Relaxed structures from a DFT study of these cases:
- bulk polar (Pca21) Hf0.5Zr0.5O2; ordered alloy, stress-free
- bulk bcc Mo; stress-free
- a shorted capacitor of polar (Pca21) Hf0.5Zr0.5O2 (001) between Mo(110) electrodes; 8 cation planes thick, ordered alloy, bcc Mo strained to fit the film, abrupt single-domain model

They can include metastable forms, forms that only their symmetry keeps from distorting, and reference structures, such as a clean host or a free molecule. Many lattices were held, and may come from another functional. Learned potentials proposed many of the starting structures, and made any amorphous part.

A periodic stack of film and electrode (24 Hf, 55 Mo, 3 N, 96 O and 24 Zr atoms), relaxed in r2SCAN+rVV10 with its third lattice vector free:
202
Lattice="5.2453 0 0 0.0046 15.1053 0 1.0002 -7.255 31.8102" pbc="T T T"
Hf 5.138 4.998 0.052
O 0.808 1.587 0.578
O 3.422 5.981 0.638
O 3.42 11.025 0.654
O 0.792 11.621 0.73
O 3.485 0.963 0.765
O 0.847 6.592 0.816
O 1.452 3.956 1.09
O 4.043 8.58 1.146
O 4.086 3.597 1.2
O 1.403 9.067 1.162
O 4.045 13.613 1.175
O 1.404 14.107 1.175
Hf 0.204 2.569 2.431
Zr 2.828 -0.101 2.501
Zr 2.795 4.994 2.458
Hf 0.199 7.679 2.486
Zr 2.814 10.033 2.45
Hf 0.203 12.678 2.463
O 1.962 1.63 3.131
O 4.598 0.92 3.207
O 4.563 5.978 3.173
O 1.942 6.673 3.216
O 4.585 11.002 3.196
O 1.963 11.717 3.183
O 3.864 3.608 3.701
O 1.214 3.975 3.664
O 3.877 8.645 3.715
O 1.245 9.039 3.725
O 3.902 13.653 3.733
O 1.252 14.054 3.729
Hf 5.114 -0.089 5.012
Zr 2.491 2.608 4.981
Hf 5.103 4.956 4.974
Zr 2.485 7.653 5.018
Hf 5.104 9.991 5.004
Zr 2.491 12.676 5.022
O 3.341 0.888 5.662
O 0.721 1.621 5.688
O 3.354 5.934 5.678
O 0.714 6.654 5.709
O 3.352 10.963 5.701
O 0.719 11.685 5.716
O 4.063 3.584 6.239
O 1.42 3.991 6.222
O 1.414 -1.052 6.262
O 4.061 8.62 6.271
O 1.412 9.025 6.268
O 4.063 13.65 6.264
Zr 2.821 -0.063 7.531
Hf 5.45 2.629 7.508
Zr 2.821 4.969 7.522
Hf 5.449 7.655 7.535
Zr 2.824 9.992 7.548
Hf 5.445 12.687 7.535
O 4.604 0.916 8.196
O 1.971 1.664 8.178
O 4.591 5.954 8.221
O 1.968 6.694 8.202
O 1.967 11.717 8.206
O 4.585 10.993 8.261
O 3.895 -1.442 8.782
O 1.25 -1.043 8.785
O 3.896 3.59 8.776
O 1.249 4.004 8.769
O 3.896 8.623 8.818
O 1.249 9.031 8.808
Hf 5.11 -0.072 10.039
Zr 2.479 2.623 10.048
Hf 5.098 4.953 10.049
Zr 2.475 7.645 10.081
Hf 5.102 9.972 10.081
Zr 2.5 12.681 10.053
O 3.323 0.875 10.667
O 0.699 1.646 10.705
O 3.323 5.909 10.699
O 0.692 6.673 10.747
O 0.722 11.689 10.743
O 3.352 10.968 10.782
O 4.054 -1.448 11.302
O 1.419 -1.051 11.303
O 4.045 3.576 11.319
O 1.395 4.002 11.299
O 1.407 9.029 11.346
O 4.047 8.612 11.371
Hf 5.437 -2.417 12.535
Zr 2.829 -0.03 12.556
Hf 5.462 2.626 12.569
Zr 2.816 4.957 12.576
Hf 5.455 7.634 12.612
Zr 2.831 9.98 12.629
O 4.651 0.862 13.15
O 2.021 1.719 13.131
O 4.6 5.9 13.217
O 2.006 6.723 13.202
O 4.623 10.985 13.311
O 1.942 11.719 13.276
O 3.915 -1.461 13.834
O 1.238 -1.04 13.819
O 1.271 4.017 13.84
O 3.905 3.557 13.868
O 3.923 8.594 13.931
O 1.268 9.054 13.874
Zr 2.476 -2.342 15.032
Hf 5.074 -0.054 15.078
Zr 2.467 2.619 15.115
Hf 5.047 4.892 15.103
Zr 2.435 7.598 15.148
Hf 5.073 9.937 15.139
O 3.241 0.777 15.483
O 0.629 1.729 15.516
O 0.597 6.687 15.576
O 3.367 11.005 15.625
O 3.306 5.901 15.75
O 0.935 -3.609 16.173
O 1.342 -1.069 16.322
O 3.973 -1.517 16.414
O 1.307 4.035 16.363
O 1.261 8.938 16.385
O 3.968 3.541 16.488
O 3.858 8.718 16.523
Zr 2.499 10.282 17.379
Zr 2.819 -0.035 17.546
Hf 5.502 2.55 17.532
Hf 5.266 7.499 17.493
Hf 5.441 -2.273 17.666
Zr 2.698 4.902 17.715
O 4.841 0.636 17.762
O 2.206 1.816 17.782
O 1.854 6.746 18.012
O 4.105 -3.77 18.149
O 4.52 5.763 18.199
O 1.549 -3.568 18.807
N 1.397 -0.939 19.018
N 1.243 3.716 19.07
N 5.647 8.803 19.052
Mo 5.17 0.388 19.899
Mo 2.507 2.127 19.986
Mo 1.712 7.404 20.074
Mo 3.581 -3.587 20.163
Mo 3.048 -0.815 20.342
Mo 4.86 3.23 20.344
Mo 4.378 5.96 20.272
Mo 4.019 8.681 20.339
Mo 0.724 -2.321 20.433
Mo 1.16 10.123 20.393
Mo 2.105 4.767 20.556
Mo 1.568 -0.116 22.414
Mo 3.948 1.182 22.395
Mo 1.088 2.513 22.384
Mo 5.38 8.068 22.449
Mo 2.529 9.455 22.448
Mo 4.902 -4.305 22.464
Mo 2.082 -2.895 22.518
Mo 4.466 -1.535 22.467
Mo 3.489 3.912 22.495
Mo 5.838 5.364 22.482
Mo 3 6.77 22.516
Mo 1.104 -4.981 24.649
Mo 5.885 -2.225 24.637
Mo 5.386 0.52 24.632
Mo 2.54 1.872 24.622
Mo 4.937 3.249 24.635
Mo 2.052 4.612 24.623
Mo 4.432 6.016 24.638
Mo 1.587 7.403 24.641
Mo 3.498 -3.61 24.669
Mo 3.008 -0.829 24.657
Mo 3.97 8.77 24.686
Mo 2.032 -2.941 26.814
Mo 4.42 -1.556 26.837
Mo 3.963 1.214 26.838
Mo 3.474 3.92 26.781
Mo 5.898 5.321 26.796
Mo 3.008 6.678 26.79
Mo 5.373 8.085 26.834
Mo 2.523 -5.64 26.86
Mo 4.915 -4.311 26.867
Mo 1.594 -0.131 26.86
Mo 1.086 2.563 26.856
Mo 4.412 5.895 28.819
Mo 5.925 -2.219 28.93
Mo 3.117 -0.91 28.865
Mo 4.887 3.343 28.924
Mo 1.679 7.423 28.856
Mo 3.442 -3.728 29.032
Mo 2.539 2.051 29.041
Mo 1.973 4.605 29.04
Mo 4 -6.458 29.071
Mo 0.958 -5.132 29.096
Mo 5.378 0.411 29.091
O 2.345 -2.269 30.292
O 5.145 -3.538 30.422
O 4.395 1.919 30.42
O 1.65 1.073 30.629
O 1.739 6.197 30.555
O 4.338 7.051 30.58
Zr 3.457 0.393 31.744
Zr 3.447 5.452 31.743
Hf 6.08 7.727 31.728
Zr 3.593 -4.72 31.798
Hf 6.087 2.741 31.76

A periodic stack of film and electrode (24 Hf, 55 Mo, 3 N, 96 O and 24 Zr atoms), relaxed in r2SCAN+rVV10 with its third lattice vector free:
202
Lattice="5.2453 0 0 0.0046 15.1053 0 -2.3143 1.3606 31.8658" pbc="T T T"
Zr 2.317 2.404 0.025
Hf 5.135 4.854 0.034
O 0.815 11.516 0.607
O 3.408 0.807 0.692
O 3.359 5.873 0.663
O 0.725 6.504 0.78
O 3.377 10.925 0.822
O 0.744 1.418 0.902
O 1.441 13.909 0.984
O 4.004 3.439 1.054
O 3.997 8.53 1.093
O 4.063 13.465 1.057
O 1.351 8.91 1.199
O 1.353 3.867 1.255
Hf 0.14 12.534 2.399
Zr 2.731 14.947 2.418
Hf 0.105 2.533 2.535
Zr 2.747 4.933 2.462
Hf 0.112 7.591 2.473
Zr 2.749 9.885 2.491
O 4.462 0.844 3.21
O 1.862 1.516 3.221
O 4.521 5.876 3.187
O 1.873 6.589 3.198
O 4.531 10.905 3.219
O 1.871 11.585 3.165
O 3.791 13.565 3.645
O 1.133 13.943 3.623
O 3.786 3.52 3.686
O 3.814 8.523 3.715
O 1.162 8.924 3.747
O 1.158 3.894 3.757
Zr 2.406 2.514 5.016
Hf -0.215 4.872 5.006
Zr 2.404 7.554 5.029
Hf -0.207 9.9 5.017
Zr 2.418 12.582 4.964
Hf -0.216 14.926 4.962
O 3.281 0.798 5.684
O 0.637 1.516 5.7
O 3.264 5.835 5.683
O 0.637 6.562 5.72
O 3.273 10.876 5.683
O 0.661 11.585 5.716
O 3.984 3.49 6.247
O 3.994 13.551 6.219
O 1.352 13.959 6.208
O 1.335 3.891 6.269
O 3.982 8.527 6.264
O 1.337 8.929 6.274
Hf 0.121 2.527 7.525
Zr 2.74 4.869 7.538
Hf 0.12 7.566 7.541
Zr 2.743 9.913 7.539
Hf 0.13 12.607 7.508
Zr 2.75 14.948 7.513
O 4.517 0.819 8.211
O 1.891 1.564 8.183
O 4.513 5.86 8.224
O 1.89 6.6 8.199
O 4.514 10.911 8.236
O 1.88 11.622 8.221
O 3.816 3.494 8.784
O 1.17 3.904 8.793
O 3.814 8.541 8.796
O 1.174 8.94 8.797
O 3.82 13.566 8.768
O 1.174 13.973 8.766
Hf -0.214 14.938 10.043
Zr 2.397 2.524 10.061
Hf -0.224 4.86 10.057
Zr 2.404 7.546 10.064
Hf -0.21 9.901 10.051
Zr 2.421 12.602 10.054
O 3.245 0.78 10.68
O 0.619 1.552 10.714
O 3.248 5.822 10.709
O 0.613 6.59 10.722
O 3.289 10.886 10.76
O 0.66 11.583 10.79
O 3.964 3.487 11.319
O 1.319 3.913 11.321
O 3.983 8.539 11.327
O 1.335 8.936 11.327
O 3.99 13.556 11.315
O 1.344 13.967 11.297
Hf 0.13 2.548 12.581
Zr 2.75 4.864 12.598
Hf 0.124 7.562 12.578
Zr 2.747 9.894 12.58
Hf 0.146 12.611 12.579
Zr 2.75 14.976 12.571
O -0.681 0.784 13.168
O 1.925 1.619 13.167
O -0.707 5.839 13.214
O 1.912 6.64 13.174
O 1.905 11.615 13.283
O -0.763 10.95 13.408
O 3.863 13.573 13.849
O 1.21 13.973 13.812
O 3.837 3.472 13.853
O 1.186 3.936 13.859
O 3.823 8.547 13.863
O 1.182 8.955 13.875
Zr 2.364 2.568 15.126
Hf -0.259 4.866 15.112
Zr 2.367 7.489 15.098
Hf -0.229 9.852 15.13
Zr 2.507 12.583 15.082
Hf -0.211 14.973 15.053
O 3.216 0.778 15.566
O 0.58 1.605 15.606
O 3.162 5.741 15.601
O 0.558 6.617 15.704
O 0.839 11.495 15.813
O 3.542 11.053 16.123
O 1.362 13.94 16.267
O 3.897 3.46 16.418
O 1.193 3.974 16.428
O 3.877 8.515 16.378
O 1.277 8.89 16.47
O 3.987 13.63 16.462
Hf 0.242 12.609 17.451
Hf 0.094 2.537 17.598
Hf 0.039 7.591 17.648
Zr 2.726 15.087 17.551
Zr 2.732 4.721 17.696
Zr 2.712 9.802 17.663
O 2.013 1.865 17.876
O -0.633 15.816 17.991
O -1.154 6.086 18.079
O 1.447 6.263 18.436
O 1.731 11.428 18.395
O 1.215 13.97 18.705
Mo 2.015 2.226 20.01
Mo 0.706 10.295 20.04
Mo 1.299 7.641 20.139
Mo 3.058 11.76 20.14
Mo -0.498 15.933 20.115
Mo -0.901 3.503 20.201
Mo 1.426 4.873 20.172
Mo -1.237 6.269 20.196
Mo 3.683 8.988 20.163
Mo 0.031 13.118 20.322
Mo 2.437 14.515 20.353
Mo 3.438 1.482 22.318
Mo 0.601 2.829 22.315
Mo 2.955 4.198 22.314
Mo 0.137 5.586 22.309
Mo 2.529 6.945 22.305
Mo -0.297 8.319 22.308
Mo 2.063 9.707 22.292
Mo -0.784 11.051 22.309
Mo 1.571 12.408 22.338
Mo 1.05 15.233 22.329
Mo -1.31 13.819 22.353
Mo 2.036 2.146 24.495
Mo -0.813 3.507 24.495
Mo 1.567 4.888 24.492
Mo -1.306 6.267 24.487
Mo 1.09 7.647 24.479
Mo -1.774 8.994 24.478
Mo 0.614 10.352 24.487
Mo 3.008 11.745 24.483
Mo 0.135 13.135 24.502
Mo 2.515 14.527 24.539
Mo -0.356 15.883 24.51
Mo -0.814 11.05 26.647
Mo 1.563 12.43 26.642
Mo 0.576 2.77 26.705
Mo 2.965 4.166 26.676
Mo 0.135 5.603 26.675
Mo 2.533 6.998 26.688
Mo -0.342 8.366 26.705
Mo 2.047 9.723 26.706
Mo -1.324 13.819 26.67
Mo 1.101 15.194 26.739
Mo -1.778 1.426 26.756
Mo 1.565 4.903 28.63
Mo 0.208 13.066 28.74
Mo -1.283 6.217 28.83
Mo 0.976 7.745 28.836
Mo -2.066 11.772 28.845
Mo 2.106 2.079 28.925
Mo -0.844 3.544 28.881
Mo -1.869 9.097 28.945
Mo 0.616 10.525 29
Mo 2.531 14.395 28.978
Mo -0.435 15.717 29.028
O 2.055 6.354 30.033
O 1.025 3.539 30.088
N -1.406 2.068 30.188
O -0.71 7.692 30.191
N 1.653 12.512 30.182
O 1.622 9.142 30.321
N -1.106 10.472 30.334
O 1.39 15.692 30.346
O -1.173 4.952 30.596
Zr 0.27 13.842 31.7
Zr 0.039 8.903 31.786
Hf 2.731 11.325 31.773
Hf 2.815 16.311 31.823
